Relaxed structures: Pm-3m Ni3Ge(110) on Pm-3n W(100)

3 cells of Ni3Ge(110) on 2 of W(100), with [1-10] along [010]; the film is strained by +1.1% and −4.7% in the plane and +2.3% along its normal. The learned potential PET-MAD placed the film on the substrate, for up to three pairs of terminations. DFT then relaxed up to 6 Å on each side of the interface, with the rest of the substrate held and the rest of the film rigid, and the same atoms of each slab alone.

The interface (15 Ge, 45 Ni and 40 W atoms), relaxed in r2SCAN+rVV10:
100
Lattice="5.037 0 0 0 10.0741 0 0 0 38.4" pbc="T T F"
W 5.032 2.516 7.05
W 5.032 7.553 7.05
W 0.002 0 8.013
W 0.002 5.037 8.013
W 2.521 1.248 8.253
W 2.522 3.786 8.254
W 2.521 6.285 8.253
W 2.522 8.823 8.254
W 0 2.517 9.429
W 0 7.554 9.429
W 1.252 0 10.679
W 2.519 2.519 10.701
W 1.252 5.037 10.679
W 3.79 5.035 10.679
W 2.519 7.556 10.701
W 3.79 10.072 10.679
W 0.001 2.517 11.966
W 0.001 7.554 11.966
W 0 0 13.206
W 2.519 1.259 13.206
W 2.519 3.778 13.206
W 0 5.037 13.206
W 2.519 6.296 13.206
W 2.519 8.815 13.206
W 0 2.523 14.542
W 0 7.55 14.543
W 1.249 -0.001 15.684
W 2.519 2.533 15.682
W 1.257 5.036 15.714
W 3.781 5.036 15.716
W 2.519 7.539 15.683
W 3.788 10.073 15.685
W 0.001 2.506 17.185
W 0.001 7.566 17.186
W 2.519 1.232 17.992
W 2.519 8.838 17.993
W 2.518 3.772 18.166
W 0 5.035 18.195
W 2.518 6.298 18.172
W 5.036 -0.001 18.346
Ni 1.22 2.147 19.828
Ni 3.829 2.164 19.816
Ni 1.219 7.931 19.833
Ni 3.829 7.912 19.82
Ni 1.309 5.024 20.212
Ni 3.734 5.025 20.212
Ni 2.541 0.002 20.421
Ge 0.016 10.069 20.936
Ni 2.523 6.718 21.449
Ni 2.524 3.338 21.46
Ge 0.006 3.374 21.48
Ge 0.007 6.681 21.471
Ni 1.271 1.437 22.385
Ni 3.788 1.438 22.38
Ni 1.272 8.619 22.384
Ni 3.788 8.618 22.378
Ni 1.269 5.03 22.701
Ni 3.782 5.03 22.701
Ni 0.008 3.243 23.83
Ni 0.009 6.817 23.826
Ge 2.527 6.794 23.848
Ge 2.527 3.267 23.854
Ni 0.008 10.065 23.877
Ge 2.53 10.065 23.857
Ni 1.276 1.661 25.116
Ni 3.778 1.661 25.116
Ni 1.258 5.03 25.129
Ni 3.796 5.03 25.128
Ni 1.277 8.396 25.116
Ni 3.778 8.395 25.116
Ge 0.009 3.35 26.398
Ni 2.528 3.35 26.398
Ge 0.009 6.708 26.398
Ni 2.528 6.708 26.398
Ge 0.009 10.066 26.398
Ni 2.528 10.066 26.398
Ni 1.268 1.671 27.665
Ni 3.788 1.672 27.661
Ni 1.268 5.029 27.665
Ni 3.788 5.03 27.661
Ni 1.268 8.387 27.665
Ni 3.788 8.388 27.661
Ni 0.009 3.351 28.924
Ge 2.527 3.35 28.926
Ni 0.009 6.71 28.924
Ge 2.527 6.708 28.926
Ni 0.009 10.068 28.924
Ge 2.527 10.066 28.926
Ni 1.265 1.673 30.224
Ni 3.786 1.672 30.224
Ni 1.265 5.031 30.224
Ni 3.786 5.03 30.224
Ni 1.265 8.389 30.224
Ni 3.786 8.388 30.224
Ge 0.005 3.352 31.41
Ni 2.526 3.352 31.425
Ge 0.005 6.71 31.41
Ni 2.526 6.71 31.425
Ge 0.005 10.069 31.41
Ni 2.526 10.068 31.425

The strained slab of Pm-3m Ni3Ge(110) alone (15 Ge and 45 Ni atoms), relaxed in r2SCAN+rVV10:
60
Lattice="5.037 0 0 0 10.0741 0 0 0 25.6" pbc="T T F"
Ni 1.286 1.669 7.138
Ni 3.771 1.668 7.139
Ni 1.286 5.024 7.138
Ni 3.771 5.024 7.138
Ni 1.286 8.381 7.138
Ni 3.771 8.383 7.138
Ge 0.01 3.346 8.217
Ge 0.009 6.703 8.216
Ge 0.011 10.062 8.214
Ni 2.528 3.346 8.318
Ni 2.529 6.703 8.316
Ni 2.527 10.062 8.315
Ni 1.265 1.667 9.598
Ni 3.791 1.666 9.598
Ni 1.266 5.025 9.599
Ni 3.792 5.025 9.598
Ni 1.265 8.382 9.597
Ni 3.791 8.383 9.597
Ni 0.01 3.345 10.837
Ge 2.529 3.345 10.846
Ni 0.01 6.704 10.837
Ge 2.529 6.704 10.846
Ni 0.011 10.061 10.836
Ge 2.528 10.061 10.845
Ni 1.269 1.666 12.13
Ni 3.788 1.665 12.129
Ni 1.268 5.024 12.13
Ni 3.788 5.024 12.129
Ni 1.269 8.382 12.13
Ni 3.788 8.383 12.129
Ge 0.011 3.345 13.394
Ni 2.529 3.345 13.394
Ge 0.011 6.703 13.394
Ni 2.529 6.703 13.394
Ge 0.011 10.061 13.394
Ni 2.529 10.061 13.394
Ni 1.269 1.666 14.661
Ni 3.789 1.667 14.657
Ni 1.269 5.024 14.661
Ni 3.789 5.025 14.657
Ni 1.269 8.382 14.661
Ni 3.789 8.383 14.657
Ni 0.01 3.347 15.92
Ge 2.529 3.345 15.922
Ni 0.01 6.705 15.92
Ge 2.529 6.703 15.922
Ni 0.01 10.063 15.92
Ge 2.529 10.061 15.922
Ni 1.266 1.668 17.221
Ni 3.787 1.667 17.22
Ni 1.266 5.026 17.221
Ni 3.787 5.025 17.22
Ni 1.266 8.384 17.221
Ni 3.787 8.383 17.22
Ge 0.007 3.348 18.406
Ni 2.527 3.347 18.421
Ge 0.007 6.706 18.406
Ni 2.527 6.705 18.421
Ge 0.007 10.064 18.406
Ni 2.527 10.063 18.421

The interface (15 Ge, 45 Ni and 40 W atoms), relaxed in r2SCAN+rVV10:
100
Lattice="5.037 0 0 0 10.0741 0 0 0 38.4" pbc="T T F"
W 2.52 2.518 7.364
W 2.52 7.555 7.364
W 3.787 0.003 7.485
W 1.271 5.031 7.488
W 3.787 5.04 7.485
W 1.271 10.068 7.488
W 0 2.517 8.348
W 0 7.554 8.348
W 0.002 0 9.822
W 2.518 1.267 9.816
W 2.521 3.767 9.816
W 0.002 5.037 9.822
W 2.518 6.304 9.816
W 2.521 8.803 9.816
W 0.001 2.519 10.989
W 0.001 7.555 10.989
W 1.259 0 12.292
W 3.778 0 12.292
W 2.519 2.519 12.292
W 1.259 5.037 12.292
W 3.778 5.037 12.292
W 2.519 7.556 12.292
W 0.001 2.51 13.528
W 0.001 7.564 13.528
W 5.03 5.037 14.715
W 0.002 0 14.826
W 2.532 3.756 14.798
W 2.533 6.318 14.798
W 2.524 1.26 14.871
W 2.523 8.813 14.872
W 0.029 2.496 16.065
W 0.029 7.578 16.065
W 1.276 5.037 17.05
W 3.791 5.037 17.157
W 3.654 -0.001 17.349
W 1.144 0 17.383
W 2.642 2.55 17.494
W 2.642 7.523 17.494
W 0.258 3.042 18.555
W 0.258 7.031 18.555
Ni 4.267 1.208 19.547
Ni 1.985 5.036 19.478
Ni 4.267 8.864 19.547
Ni 1.786 1.291 19.611
Ni 1.786 8.781 19.611
Ni 4.484 5.036 19.777
Ge 3.111 3.193 20.671
Ge 3.111 6.879 20.671
Ni 0.663 3.279 20.93
Ni 0.663 6.793 20.93
Ni 0.517 -0.001 21.177
Ge 3.046 -0.001 21.224
Ni 1.945 5.036 22.093
Ni 4.344 1.777 22.243
Ni 4.425 5.036 22.2
Ni 4.344 8.296 22.243
Ni 1.857 1.729 22.291
Ni 1.857 8.343 22.291
Ge 0.618 3.409 23.517
Ni 3.117 3.411 23.503
Ge 0.618 6.663 23.516
Ni 3.117 6.662 23.503
Ge 0.602 -0.001 23.57
Ni 3.146 -0.001 23.565
Ni 1.877 1.693 24.801
Ni 4.393 1.706 24.786
Ni 1.863 5.036 24.789
Ni 4.387 5.036 24.792
Ni 1.877 8.379 24.801
Ni 4.393 8.367 24.786
Ni 0.612 -0.001 26.071
Ge 3.131 -0.001 26.071
Ni 0.612 3.357 26.071
Ge 3.131 3.357 26.071
Ni 0.612 6.715 26.071
Ge 3.131 6.715 26.071
Ni 1.873 1.679 27.335
Ni 4.389 1.678 27.338
Ni 1.873 5.037 27.335
Ni 4.389 5.036 27.338
Ni 1.873 8.395 27.335
Ni 4.389 8.394 27.338
Ge 0.612 -0.001 28.6
Ni 3.13 0.001 28.598
Ge 0.612 3.357 28.6
Ni 3.13 3.359 28.598
Ge 0.612 6.715 28.6
Ni 3.13 6.717 28.598
Ni 1.871 1.679 29.897
Ni 4.386 1.68 29.898
Ni 1.871 5.037 29.897
Ni 4.386 5.038 29.898
Ni 1.871 8.396 29.897
Ni 4.386 8.396 29.898
Ni 0.61 0.002 31.099
Ge 3.127 0.002 31.083
Ni 0.61 3.36 31.099
Ge 3.127 3.36 31.083
Ni 0.61 6.718 31.099
Ge 3.127 6.718 31.083

The interface (15 Ge, 45 Ni and 40 W atoms), relaxed in r2SCAN+rVV10:
100
Lattice="5.037 0 0 0 10.0741 0 0 0 38.4" pbc="T T F"
W 5.032 2.516 7.047
W 5.032 7.553 7.047
W 0.002 0 8.01
W 0.002 5.037 8.01
W 2.521 1.248 8.25
W 2.522 3.786 8.251
W 2.521 6.285 8.25
W 2.522 8.823 8.251
W 0 2.517 9.427
W 0 7.554 9.427
W 1.252 0 10.676
W 2.519 2.519 10.698
W 1.252 5.037 10.676
W 3.79 5.035 10.677
W 2.519 7.556 10.698
W 3.79 10.072 10.677
W 0.001 2.517 11.963
W 0.001 7.554 11.963
W 0 0 13.203
W 2.519 1.259 13.203
W 2.519 3.778 13.203
W 0 5.037 13.203
W 2.519 6.296 13.203
W 2.519 8.815 13.203
W 5.036 2.523 14.539
W 5.036 7.551 14.539
W 1.252 0 15.694
W 3.8 0 15.691
W 2.516 2.535 15.678
W 1.259 5.037 15.72
W 3.782 5.037 15.708
W 2.516 7.538 15.678
W 5.016 2.506 17.158
W 5.015 7.567 17.159
W 2.521 1.232 17.974
W 2.521 8.84 17.975
W 2.526 3.76 18.146
W 2.524 6.312 18.148
W 0.009 5.037 18.185
W 0.052 -0.001 18.469
Ni 1.088 2.243 19.723
Ni 1.089 7.834 19.728
Ge 3.859 1.944 20.037
Ge 3.859 8.125 20.036
Ni 1.26 5.03 20.206
Ge 3.689 5.031 20.358
Ni 2.506 10.073 20.4
Ni 0.09 10.072 21.083
Ni 2.461 3.315 21.419
Ni 2.461 6.748 21.415
Ni 4.977 3.387 21.534
Ni 4.976 6.676 21.53
Ni 3.666 1.49 22.471
Ge 1.213 1.586 22.541
Ge 1.213 8.479 22.536
Ni 3.666 8.575 22.467
Ge 1.206 5.033 22.767
Ni 3.669 5.033 22.799
Ni 5.002 10.068 23.85
Ni 2.442 3.235 23.914
Ni 2.442 6.832 23.912
Ni 2.453 10.068 23.925
Ni 4.944 3.263 23.957
Ni 4.944 6.803 23.955
Ni 1.184 1.643 25.215
Ge 3.713 1.64 25.208
Ni 1.202 5.033 25.159
Ge 3.704 5.033 25.208
Ni 1.184 8.421 25.216
Ge 3.713 8.424 25.209
Ni 2.448 3.353 26.476
Ni 4.966 3.353 26.476
Ni 2.448 6.711 26.476
Ni 4.966 6.711 26.476
Ni 2.448 10.069 26.476
Ni 4.966 10.069 26.476
Ge 1.188 1.674 27.735
Ge 1.188 5.032 27.735
Ge 1.188 8.39 27.735
Ni 3.708 1.675 27.752
Ni 3.708 5.033 27.752
Ni 3.708 8.391 27.752
Ni 2.448 3.354 28.981
Ni 4.964 3.355 28.982
Ni 2.448 6.712 28.981
Ni 4.964 6.713 28.982
Ni 2.448 10.07 28.981
Ni 4.964 10.071 28.982
Ni 1.188 1.675 30.259
Ge 3.707 1.675 30.338
Ni 1.188 5.033 30.259
Ge 3.707 5.033 30.338
Ni 1.188 8.391 30.259
Ge 3.707 8.391 30.338
Ni 2.438 3.355 31.422
Ni 4.976 3.354 31.424
Ni 2.438 6.713 31.422
Ni 4.976 6.712 31.424
Ni 2.438 10.071 31.422
Ni 4.976 10.07 31.424

The strained slab of Pm-3m Ni3Ge(110) alone (15 Ge and 45 Ni atoms), relaxed in r2SCAN+rVV10:
60
Lattice="5.037 0 0 0 10.0741 0 0 0 25.6" pbc="T T F"
Ni 1.17 1.672 7.154
Ge 3.688 1.672 7.184
Ni 1.17 5.03 7.154
Ge 3.688 5.03 7.184
Ni 1.17 8.388 7.154
Ge 3.688 8.388 7.184
Ni 2.43 3.351 8.352
Ni 4.946 3.351 8.352
Ni 2.43 6.709 8.352
Ni 4.946 6.709 8.352
Ni 2.43 10.067 8.352
Ni 4.946 10.067 8.352
Ge 1.17 1.672 9.657
Ni 3.689 1.672 9.669
Ge 1.17 5.03 9.657
Ni 3.689 5.03 9.669
Ge 1.17 8.388 9.657
Ni 3.689 8.388 9.669
Ni 2.429 3.35 10.922
Ni 4.949 3.35 10.922
Ni 2.429 6.708 10.922
Ni 4.949 6.708 10.922
Ni 2.429 10.067 10.922
Ni 4.949 10.066 10.922
Ni 1.171 1.671 12.195
Ge 3.689 1.671 12.214
Ni 1.171 5.029 12.195
Ge 3.689 5.029 12.214
Ni 1.171 8.387 12.195
Ge 3.689 8.387 12.214
Ni 2.43 3.35 13.471
Ni 4.949 3.35 13.471
Ni 2.43 6.708 13.471
Ni 4.949 6.708 13.471
Ni 2.43 10.066 13.471
Ni 4.949 10.066 13.471
Ge 1.17 1.671 14.731
Ni 3.69 1.672 14.747
Ge 1.17 5.029 14.731
Ni 3.69 5.03 14.747
Ge 1.17 8.387 14.731
Ni 3.69 8.388 14.747
Ni 2.43 3.351 15.976
Ni 4.947 3.351 15.978
Ni 2.43 6.709 15.976
Ni 4.947 6.709 15.978
Ni 2.43 10.067 15.976
Ni 4.947 10.068 15.978
Ni 1.17 1.672 17.254
Ge 3.689 1.672 17.333
Ni 1.17 5.03 17.254
Ge 3.689 5.03 17.333
Ni 1.17 8.388 17.254
Ge 3.689 8.388 17.333
Ni 2.42 3.352 18.417
Ni 4.959 3.351 18.419
Ni 2.42 6.71 18.417
Ni 4.959 6.709 18.419
Ni 2.42 10.068 18.417
Ni 4.959 10.067 18.419
